Relaxed structures: W(110) on TaN(001) (rock salt structure)

The metal film is strained to fit the substrate, and the learned potential PET-MAD placed it. DFT then relaxed the substrate's upper half and the film's two nearest planes, with the rest of the film rigid.

The substrate's slab alone (20 N and 20 Ta atoms), relaxed in r2SCAN+rVV10:
40
Lattice="3.1021 3.1021 0 -6.2042 9.3063 0 0 0 27.4342" pbc="T T F"
N 1.542 1.561 5.5
N -1.56 4.663 5.5
N 1.542 4.663 5.5
N -4.662 7.765 5.5
N -1.56 7.765 5.5
Ta -0.009 3.111 5.83
Ta 3.093 3.111 5.83
Ta -3.111 6.213 5.83
Ta -0.009 6.213 5.83
Ta -3.111 9.315 5.83
N 0 0 7.877
Ta 1.551 1.551 7.877
N 0 3.102 7.877
Ta -1.551 4.653 7.877
Ta 1.551 4.653 7.877
N -3.102 6.204 7.877
N 0 6.204 7.877
Ta -4.653 7.755 7.877
Ta -1.551 7.755 7.877
N -3.102 9.306 7.877
N -1.627 4.486 10.049
N -1.46 7.943 10.046
N -4.467 10.983 10.044
N 1.407 4.598 10.051
N -4.713 7.683 10.058
Ta 0.097 0.148 10.152
Ta -0.024 2.955 10.169
Ta -0.175 6.173 10.166
Ta -2.954 6.277 10.151
Ta -3.18 9.254 10.17
Ta -1.537 4.615 12.128
Ta 1.516 4.664 12.13
Ta -1.587 7.743 12.132
Ta -4.626 7.772 12.133
Ta -4.677 10.83 12.132
N 3.072 3.085 12.428
N -3.116 6.17 12.432
N 0.002 3.076 12.467
N -0.03 6.208 12.459
N -3.089 9.331 12.461

The substrate's slab alone (20 N and 20 Ta atoms), relaxed in r2SCAN+rVV10:
40
Lattice="3.1021 3.1021 0 -6.2042 9.3063 0 0 0 27.4342" pbc="T T F"
N 1.542 1.561 5.5
N -1.56 4.663 5.5
N 1.542 4.663 5.5
N -4.662 7.765 5.5
N -1.56 7.765 5.5
Ta -0.009 3.111 5.83
Ta 3.093 3.111 5.83
Ta -3.111 6.213 5.83
Ta -0.009 6.213 5.83
Ta -3.111 9.315 5.83
N 0 0 7.877
Ta 1.551 1.551 7.877
N 0 3.102 7.877
Ta -1.551 4.653 7.877
Ta 1.551 4.653 7.877
N -3.102 6.204 7.877
N 0 6.204 7.877
Ta -4.653 7.755 7.877
Ta -1.551 7.755 7.877
N -3.102 9.306 7.877
N 1.54 1.546 10.062
N -1.562 4.648 10.062
N 1.54 4.648 10.062
N -4.664 7.75 10.062
N -1.562 7.75 10.062
Ta -0.01 3.098 10.215
Ta 3.092 3.098 10.215
Ta -3.112 6.2 10.215
Ta -0.01 6.2 10.215
Ta -3.112 9.302 10.215
Ta 1.556 1.556 12.17
Ta -1.546 4.659 12.17
Ta 1.556 4.658 12.17
Ta -4.649 7.761 12.17
Ta -1.546 7.761 12.17
N 0.006 0.005 12.515
N 0.006 3.107 12.515
N -3.096 6.21 12.515
N 0.006 6.21 12.515
N -3.096 9.312 12.515

The strained film alone (28 W atoms), relaxed in r2SCAN+rVV10:
28
Lattice="3.1021 3.1021 0 -6.2042 9.3063 0 0 0 27.4342" pbc="T T F"
W -0.588 3.76 14.739
W 2.071 4.203 14.739
W -2.804 5.976 14.739
W -0.145 6.419 14.739
W -5.02 8.191 14.739
W -2.361 8.635 14.739
W -4.577 10.85 14.739
W 0.523 2.648 16.93
W -1.693 4.864 16.93
W 0.966 5.307 16.93
W -3.908 7.08 16.93
W -1.249 7.523 16.93
W -6.124 9.296 16.93
W -3.465 9.739 16.93
W -0.585 3.756 19.205
W 2.074 4.199 19.205
W -2.801 5.971 19.205
W -0.142 6.414 19.205
W -5.016 8.187 19.205
W -2.357 8.63 19.205
W -4.573 10.846 19.205
W 0.523 2.648 21.44
W -1.693 4.863 21.44
W 0.966 5.307 21.44
W -3.909 7.079 21.44
W -1.25 7.522 21.44
W -6.124 9.295 21.44
W -3.465 9.738 21.44
